Relaxed structures from a DFT study of AlMe2Cl adsorbed on amorphous Si2N2O with 1.7 NH2, 3.4 OH and 3.4 NH per nm²

They can include metastable forms and reference structures, such as a clean host or a free molecule. Learned potentials proposed many of the starting structures, and made any amorphous part.

A slab (AlC2ClH30N38O18Si35), relaxed in r2SCAN+rVV10 with the first 43 atoms held:
125
Lattice="10.922 0 0 0.0679 10.7905 0 0 0 33" pbc="T T F"
H 0.708 9.594 5
H 10.115 7.177 5.79
N 0.896 10.101 5.853
H 7.609 5.787 5.981
H 4.85 7.588 6.139
H 3.106 3.447 6.18
H 0.412 4.178 6.151
H 6.426 8.573 6.28
H 3.903 5.499 6.486
H 7.761 3.693 6.649
O 9.733 1.228 6.785
H 4.053 0.94 6.923
N 7.094 8.241 6.956
Si 10.594 10.637 6.956
N 2.712 3.195 7.079
Si 4.576 6.609 7.206
Si 7.427 6.565 7.23
Si 10.137 7.73 7.165
N 9.49 9.339 7.226
N 7.232 0.273 7.261
Si 1.631 9.395 7.302
H 3.095 9.39 7.338
N 7.762 3.068 7.436
Si 1.142 3.917 7.402
H 6.286 0.528 7.525
Si 8.35 1.5 7.583
N 0.922 7.84 7.628
Si 3.59 1.934 7.909
Si 7.85 9.495 7.861
N 6.018 6.035 8.082
N 8.939 6.819 8.06
N 0.775 10.541 8.269
N 3.588 7.161 8.469
O 0.424 2.97 8.571
N 1.164 5.246 8.554
Si 1.85 6.815 8.665
O 4.874 2.335 8.835
O 2.588 1.441 9.069
Si 8.107 3.356 9.133
N 8.503 1.684 9.304
N 9.365 4.446 9.44
Si 9.002 6.091 9.548
Si 0.161 4.258 9.594
Si 1.456 0.44 9.608
N 7.663 9.662 9.616
Si 6.164 5.466 9.729
N 6.688 3.829 9.952
Si 3.832 7.173 10.188
Si 7.773 0.54 10.267
Si 5.568 2.568 10.29
O 10.337 6.622 10.283
N 2.099 7.258 10.348
O 2.445 10.031 10.27
N 7.525 6.31 10.384
O 4.797 5.892 10.496
N 0.431 1.032 10.891
N 6.27 1.113 10.979
O 4.378 8.367 11.149
Si 1.806 8.781 11.07
N 0.137 9.112 11.132
O 4.59 3.379 11.279
N 0.422 4.026 11.314
Si 7.96 9.205 11.325
Si 10.418 7.631 11.56
N 8.801 10.725 11.552
Si 10.466 10.625 11.718
Si 0.839 2.425 11.848
Si 7.999 6.401 12.031
N 8.821 7.906 11.982
N 2.457 2.227 12.296
N 6.626 9.326 12.412
Si 5.917 0.172 12.455
Si 3.682 3.372 12.589
Si 10.725 5.045 12.72
N 0.364 6.717 12.701
N 2.308 8.674 12.727
Si 3.99 8.975 12.667
N 4.3 10.678 12.741
N 8.971 5.15 12.769
O 3.166 4.811 13.109
O 10.881 2.173 13.216
N 6.829 6.431 13.249
Si 3.247 1.135 13.396
O 10.716 10.509 13.377
O 6.581 0.96 13.731
Si 1.397 7.627 13.735
Si 6.447 8.077 13.692
O 6.786 3.674 13.759
N 4.378 2.415 13.852
Si 7.642 5.043 13.973
N 4.778 8.213 13.963
N 0.616 4.54 14.142
Si 0.324 0.981 14.257
H 10.923 9.283 14.276
Si 6.029 2.361 14.364
H 4.273 7.439 14.385
N 2.011 0.726 14.501
Si 2.24 4.982 14.475
H 0.244 3.775 14.681
N 2.324 6.662 14.778
O 0.425 8.525 14.789
O 7.416 8.319 14.974
H 2.235 0.178 15.326
H 7.606 9.188 15.338
H 3.366 3.389 15.495
O 10.507 1.266 15.645
N 7.957 5.236 15.615
O 2.831 4.16 15.737
H 2.427 6.942 15.745
H 8.287 6.13 15.949
N 6.319 2.314 16.031
H 10.032 0.583 16.152
H 8.297 4.467 16.173
H 10.589 5.95 16.33
H 6.208 1.466 16.562
H 6.18 3.132 16.603
Al 0.276 8.431 16.686
H 2.772 9.19 16.736
Cl 9.383 9.631 17.06
C 10.918 6.56 17.175
C 1.864 9.404 17.316
H 1.718 10.49 17.31
H 0.903 6.085 17.567
H 10.161 6.471 17.961
H 2.099 9.142 18.352

A slab (AlC2ClH30N38O18Si35), relaxed in r2SCAN+rVV10 with the first 43 atoms held:
125
Lattice="10.922 0 0 0.0679 10.7905 0 0 0 33" pbc="T T F"
H 0.708 9.594 5
H 10.115 7.177 5.79
N 0.896 10.101 5.853
H 7.609 5.787 5.981
H 4.85 7.588 6.139
H 3.106 3.447 6.18
H 0.412 4.178 6.151
H 6.426 8.573 6.28
H 3.903 5.499 6.486
H 7.761 3.693 6.649
O 9.733 1.228 6.785
H 4.053 0.94 6.923
N 7.094 8.241 6.956
Si 10.594 10.637 6.956
N 2.712 3.195 7.079
Si 4.576 6.609 7.206
Si 7.427 6.565 7.23
Si 10.137 7.73 7.165
N 9.49 9.339 7.226
N 7.232 0.273 7.261
Si 1.631 9.395 7.302
H 3.095 9.39 7.338
N 7.762 3.068 7.436
Si 1.142 3.917 7.402
H 6.286 0.528 7.525
Si 8.35 1.5 7.583
N 0.922 7.84 7.628
Si 3.59 1.934 7.909
Si 7.85 9.495 7.861
N 6.018 6.035 8.082
N 8.939 6.819 8.06
N 0.775 10.541 8.269
N 3.588 7.161 8.469
O 0.424 2.97 8.571
N 1.164 5.246 8.554
Si 1.85 6.815 8.665
O 4.874 2.335 8.835
O 2.588 1.441 9.069
Si 8.107 3.356 9.133
N 8.503 1.684 9.304
N 9.365 4.446 9.44
Si 9.002 6.091 9.548
Si 0.161 4.258 9.594
Si 1.456 0.441 9.609
N 7.664 9.662 9.615
Si 6.164 5.467 9.729
N 6.688 3.83 9.952
Si 3.83 7.174 10.188
Si 7.774 0.54 10.266
Si 5.567 2.57 10.29
O 10.339 6.62 10.279
N 2.098 7.258 10.348
O 2.445 10.033 10.271
N 7.526 6.31 10.387
O 4.798 5.895 10.497
N 0.432 1.034 10.894
N 6.273 1.115 10.978
Si 1.807 8.782 11.071
N 0.137 9.112 11.125
O 4.372 8.368 11.15
O 4.587 3.381 11.275
N 0.419 4.023 11.315
Si 7.962 9.204 11.322
Si 10.421 7.631 11.555
N 8.801 10.724 11.552
Si 10.467 10.624 11.715
Si 0.838 2.425 11.855
Si 8.004 6.401 12.033
N 8.825 7.906 11.98
N 2.457 2.235 12.303
N 6.625 9.322 12.403
Si 5.92 0.17 12.45
Si 3.684 3.38 12.589
Si 10.73 5.048 12.717
N 0.368 6.716 12.693
N 2.302 8.678 12.732
Si 3.984 8.977 12.668
N 4.304 10.68 12.729
N 8.977 5.149 12.766
O 3.174 4.82 13.111
O 10.886 2.164 13.233
N 6.845 6.434 13.263
Si 3.259 1.136 13.39
O 10.723 10.508 13.371
O 6.583 0.956 13.73
Si 1.388 7.628 13.739
Si 6.443 8.078 13.687
N 4.386 2.42 13.845
O 6.796 3.674 13.773
Si 7.659 5.04 13.978
N 4.778 8.217 13.958
N 0.619 4.546 14.141
Si 0.364 0.963 14.251
H 10.889 9.267 14.263
Si 6.032 2.358 14.365
H 4.26 7.478 14.424
N 2.041 0.698 14.494
Si 2.244 4.993 14.475
H 0.265 3.755 14.655
N 2.324 6.673 14.783
O 0.377 8.504 14.78
O 7.414 8.364 14.964
H 2.252 0.082 15.279
H 7.472 9.253 15.325
H 3.372 3.391 15.484
O 10.522 1.199 15.65
N 8.002 5.218 15.616
O 2.827 4.154 15.731
H 2.337 6.942 15.76
N 6.308 2.307 16.036
H 8.383 6.088 15.958
H 8.283 4.426 16.175
H 9.036 10.181 16.313
H 0.018 0.866 16.452
H 10.797 5.889 16.479
H 6.189 1.454 16.558
H 6.124 3.116 16.609
Al 0.056 8.461 16.66
C 9.343 9.459 17.074
C 0.194 6.598 17.25
H 8.511 8.776 17.263
Cl 1.809 9.668 17.267
H 1.19 6.284 17.575
H 9.495 10.033 17.995
H 10.458 6.45 18.113

A slab (AlC2ClH30N38O18Si35), relaxed in r2SCAN+rVV10 with the first 43 atoms held:
125
Lattice="10.922 0 0 0.0679 10.7905 0 0 0 33" pbc="T T F"
H 0.708 9.594 5
H 10.115 7.177 5.79
N 0.896 10.101 5.853
H 7.609 5.787 5.981
H 4.85 7.588 6.139
H 3.106 3.447 6.18
H 0.412 4.178 6.151
H 6.426 8.573 6.28
H 3.903 5.499 6.486
H 7.761 3.693 6.649
O 9.733 1.228 6.785
H 4.053 0.94 6.923
N 7.094 8.241 6.956
Si 10.594 10.637 6.956
N 2.712 3.195 7.079
Si 4.576 6.609 7.206
Si 7.427 6.565 7.23
Si 10.137 7.73 7.165
N 9.49 9.339 7.226
N 7.232 0.273 7.261
Si 1.631 9.395 7.302
H 3.095 9.39 7.338
N 7.762 3.068 7.436
Si 1.142 3.917 7.402
H 6.286 0.528 7.525
Si 8.35 1.5 7.583
N 0.922 7.84 7.628
Si 3.59 1.934 7.909
Si 7.85 9.495 7.861
N 6.018 6.035 8.082
N 8.939 6.819 8.06
N 0.775 10.541 8.269
N 3.588 7.161 8.469
O 0.424 2.97 8.571
N 1.164 5.246 8.554
Si 1.85 6.815 8.665
O 4.874 2.335 8.835
O 2.588 1.441 9.069
Si 8.107 3.356 9.133
N 8.503 1.684 9.304
N 9.365 4.446 9.44
Si 9.002 6.091 9.548
Si 0.161 4.258 9.594
Si 1.451 0.448 9.609
N 7.651 9.66 9.624
Si 6.158 5.467 9.727
N 6.686 3.83 9.954
Si 3.833 7.193 10.186
Si 7.764 0.542 10.264
Si 5.564 2.567 10.294
O 10.331 6.612 10.294
N 2.1 7.265 10.344
O 2.44 10.041 10.27
N 7.523 6.314 10.371
O 4.801 5.912 10.502
N 0.425 1.046 10.888
N 6.268 1.113 10.985
O 4.385 8.405 11.127
Si 1.786 8.789 11.059
N 0.116 9.117 11.072
O 4.593 3.379 11.291
N 0.419 4.022 11.323
Si 7.96 9.219 11.342
Si 10.419 7.645 11.554
N 8.791 10.737 11.552
Si 10.463 10.625 11.698
Si 0.834 2.419 11.875
Si 8.003 6.412 12.003
N 8.819 7.914 11.985
N 2.457 2.235 12.316
Si 5.934 0.202 12.491
N 6.651 9.338 12.48
Si 3.675 3.389 12.596
Si 3.952 9.009 12.638
Si 10.752 5.076 12.705
N 0.364 6.745 12.697
N 2.284 8.701 12.71
N 8.983 5.165 12.752
N 4.317 10.702 12.764
O 3.162 4.835 13.095
N 6.826 6.426 13.211
O 10.909 2.153 13.27
O 10.728 10.483 13.322
Si 3.249 1.15 13.426
O 6.609 1.043 13.725
Si 6.363 8.031 13.652
Si 1.361 7.687 13.776
N 4.363 2.452 13.882
O 6.763 3.742 13.872
Si 7.692 5.059 13.943
N 4.72 8.176 13.897
N 0.599 4.584 14.159
Si 0.335 0.89 14.258
Si 5.997 2.39 14.424
H 4.154 7.474 14.373
N 2.025 0.707 14.523
H 0.33 3.693 14.547
Si 2.242 5.027 14.464
H 10.784 9.12 14.519
N 2.344 6.696 14.78
O 0.47 8.469 14.895
O 7.158 8.2 15.15
H 2.26 0.106 15.306
H 3.298 3.368 15.445
H 7.658 7.361 15.366
N 8.224 5.513 15.51
H 9.231 5.563 15.629
O 10.564 1.012 15.694
O 2.826 4.172 15.713
H 4.861 10.526 15.654
H 2.196 6.934 15.756
H 9.706 0.619 15.919
N 6.197 2.304 16.096
H 7.816 5.051 16.314
H 6.676 1.521 16.521
H 4.057 9.196 16.489
C 4.882 9.912 16.558
H 5.566 2.754 16.739
Al 6.601 9.002 16.802
Cl 8.196 10.475 17.14
H 4.679 10.574 17.406
H 6.106 6.665 17.769
C 6.769 7.496 18.037
H 7.789 7.101 18.09
H 6.499 7.791 19.055

A slab (AlC2ClH30N38O18Si35), relaxed in r2SCAN+rVV10 with the first 43 atoms held:
125
Lattice="10.922 0 0 0.0679 10.7905 0 0 0 33" pbc="T T F"
H 0.708 9.594 5
H 10.115 7.177 5.79
N 0.896 10.101 5.853
H 7.609 5.787 5.981
H 4.85 7.588 6.139
H 3.106 3.447 6.18
H 0.412 4.178 6.151
H 6.426 8.573 6.28
H 3.903 5.499 6.486
H 7.761 3.693 6.649
O 9.733 1.228 6.785
H 4.053 0.94 6.923
N 7.094 8.241 6.956
Si 10.594 10.637 6.956
N 2.712 3.195 7.079
Si 4.576 6.609 7.206
Si 7.427 6.565 7.23
Si 10.137 7.73 7.165
N 9.49 9.339 7.226
N 7.232 0.273 7.261
Si 1.631 9.395 7.302
H 3.095 9.39 7.338
N 7.762 3.068 7.436
Si 1.142 3.917 7.402
H 6.286 0.528 7.525
Si 8.35 1.5 7.583
N 0.922 7.84 7.628
Si 3.59 1.934 7.909
Si 7.85 9.495 7.861
N 6.018 6.035 8.082
N 8.939 6.819 8.06
N 0.775 10.541 8.269
N 3.588 7.161 8.469
O 0.424 2.97 8.571
N 1.164 5.246 8.554
Si 1.85 6.815 8.665
O 4.874 2.335 8.835
O 2.588 1.441 9.069
Si 8.107 3.356 9.133
N 8.503 1.684 9.304
N 9.365 4.446 9.44
Si 9.002 6.091 9.548
Si 0.161 4.258 9.594
Si 1.461 0.438 9.606
N 7.652 9.657 9.609
Si 6.164 5.468 9.732
N 6.686 3.829 9.956
Si 3.833 7.175 10.187
Si 7.762 0.537 10.252
Si 5.564 2.566 10.292
O 10.342 6.6 10.287
N 2.103 7.255 10.347
O 2.459 10.038 10.269
N 7.522 6.315 10.401
O 4.798 5.891 10.502
N 0.431 1.039 10.879
N 6.261 1.104 10.963
O 4.384 8.375 11.137
Si 1.817 8.783 11.067
N 0.145 9.109 11.057
O 4.593 3.359 11.305
N 0.433 4.009 11.318
Si 7.961 9.214 11.319
Si 10.44 7.643 11.539
N 8.799 10.731 11.528
Si 10.466 10.609 11.668
Si 0.84 2.404 11.866
Si 8.023 6.438 12.039
N 8.845 7.928 11.964
N 2.455 2.21 12.331
N 6.635 9.328 12.412
Si 5.925 0.173 12.451
Si 3.677 3.36 12.611
N 8.995 5.143 12.714
Si 10.759 5.072 12.683
N 0.368 6.738 12.694
N 2.309 8.674 12.721
Si 3.988 8.961 12.665
N 4.315 10.67 12.77
O 3.158 4.798 13.12
O 10.912 2.135 13.267
O 10.727 10.457 13.292
Si 3.247 1.114 13.428
N 6.957 6.48 13.368
O 6.614 1.016 13.681
Si 6.459 8.135 13.741
O 6.736 3.737 13.776
Si 1.372 7.668 13.78
N 4.368 2.412 13.89
Si 7.724 5.009 13.919
N 4.781 8.17 13.934
Si 0.331 0.853 14.229
N 0.569 4.573 14.156
Si 6.023 2.374 14.351
H 0.365 3.627 14.442
H 4.279 7.417 14.397
N 2.013 0.665 14.527
Si 2.222 4.998 14.478
H 10.759 9.074 14.501
N 2.331 6.663 14.784
O 0.483 8.471 14.89
O 7.359 8.735 14.956
H 2.283 10.76 15.237
H 9.492 5.035 15.433
H 3.373 3.41 15.488
N 8.487 4.845 15.521
O 10.48 0.935 15.647
H 9.551 0.687 15.651
O 2.723 4.09 15.719
H 8.401 3.854 15.776
H 2.267 6.921 15.762
H 7.476 8.207 15.753
N 6.415 2.32 16.009
H 6.364 1.431 16.484
Cl 5.696 5.898 16.499
H 6.069 3.059 16.608
H 9.35 7.761 16.556
Al 7.774 5.735 17.191
C 8.734 7.438 17.401
H 8.11 8.287 17.702
H 9.432 7.289 18.233
H 7.513 3.444 18.422
C 7.997 4.407 18.606
H 9.058 4.197 18.785
H 7.597 4.783 19.553

A slab (H24N38O18Si35), relaxed in r2SCAN+rVV10 with the first 43 atoms held:
115
Lattice="10.922 0 0 0.0679 10.7905 0 0 0 29" pbc="T T F"
H 0.708 9.594 5
H 10.115 7.177 5.79
N 0.896 10.101 5.853
H 7.609 5.787 5.981
H 4.85 7.588 6.139
H 3.106 3.447 6.18
H 0.412 4.178 6.151
H 6.426 8.573 6.28
H 3.903 5.499 6.486
H 7.761 3.693 6.649
O 9.733 1.228 6.785
H 4.053 0.94 6.923
N 7.094 8.241 6.956
Si 10.594 10.637 6.956
N 2.712 3.195 7.079
Si 4.576 6.609 7.206
Si 7.427 6.565 7.23
Si 10.137 7.73 7.165
N 9.49 9.339 7.226
N 7.232 0.273 7.261
Si 1.631 9.395 7.302
H 3.095 9.39 7.338
N 7.762 3.068 7.436
Si 1.142 3.917 7.402
H 6.286 0.528 7.525
Si 8.35 1.5 7.583
N 0.922 7.84 7.628
Si 3.59 1.934 7.909
Si 7.85 9.495 7.861
N 6.018 6.035 8.082
N 8.939 6.819 8.06
N 0.775 10.541 8.269
N 3.588 7.161 8.469
O 0.424 2.97 8.571
N 1.164 5.246 8.554
Si 1.85 6.815 8.665
O 4.874 2.335 8.835
O 2.588 1.441 9.069
Si 8.107 3.356 9.133
N 8.503 1.684 9.304
N 9.365 4.446 9.44
Si 9.002 6.091 9.548
Si 0.161 4.258 9.594
Si 1.458 0.439 9.609
N 7.654 9.66 9.61
Si 6.164 5.467 9.729
N 6.687 3.829 9.953
Si 3.831 7.171 10.188
Si 7.768 0.538 10.257
Si 5.567 2.568 10.288
O 10.336 6.609 10.291
N 2.101 7.253 10.347
O 2.449 10.032 10.268
N 7.524 6.309 10.393
O 4.795 5.887 10.497
N 0.434 1.039 10.889
N 6.268 1.112 10.972
O 4.387 8.366 11.143
Si 1.805 8.778 11.067
N 0.134 9.107 11.076
O 4.592 3.363 11.292
N 0.419 4.021 11.322
Si 7.959 9.207 11.315
N 8.797 10.726 11.537
Si 10.424 7.639 11.555
Si 10.466 10.613 11.684
Si 0.832 2.421 11.867
Si 8.009 6.411 12.036
N 8.825 7.915 11.974
N 2.45 2.235 12.332
Si 5.913 0.171 12.441
N 6.624 9.329 12.4
Si 3.686 3.372 12.601
Si 10.742 5.072 12.719
N 0.362 6.741 12.707
N 2.307 8.674 12.719
Si 3.98 8.972 12.657
N 4.301 10.68 12.74
N 8.981 5.154 12.765
O 3.198 4.821 13.111
O 10.9 2.147 13.26
N 6.87 6.455 13.294
O 10.715 10.471 13.315
Si 3.245 1.126 13.407
O 6.589 0.962 13.721
Si 6.442 8.097 13.693
O 6.81 3.684 13.801
Si 1.375 7.668 13.781
N 4.382 2.41 13.87
Si 7.683 5.052 13.984
N 4.775 8.217 13.955
N 0.626 4.562 14.145
Si 0.335 0.88 14.227
Si 6.036 2.362 14.359
H 4.248 7.473 14.409
N 2.019 0.665 14.511
Si 2.258 5.009 14.466
H 10.785 9.085 14.528
H 0.337 3.695 14.565
N 2.357 6.678 14.784
O 0.517 8.484 14.908
O 7.392 8.475 14.976
H 7.429 9.413 15.183
H 2.279 10.706 15.167
H 3.375 3.39 15.456
N 8.048 5.227 15.624
H 9.555 1.046 15.654
O 10.515 0.995 15.663
O 2.825 4.144 15.718
H 2.204 6.91 15.759
H 8.485 6.089 15.922
N 6.368 2.296 16.032
H 8.397 4.438 16.147
H 6.015 1.522 16.576
H 6.275 3.154 16.558
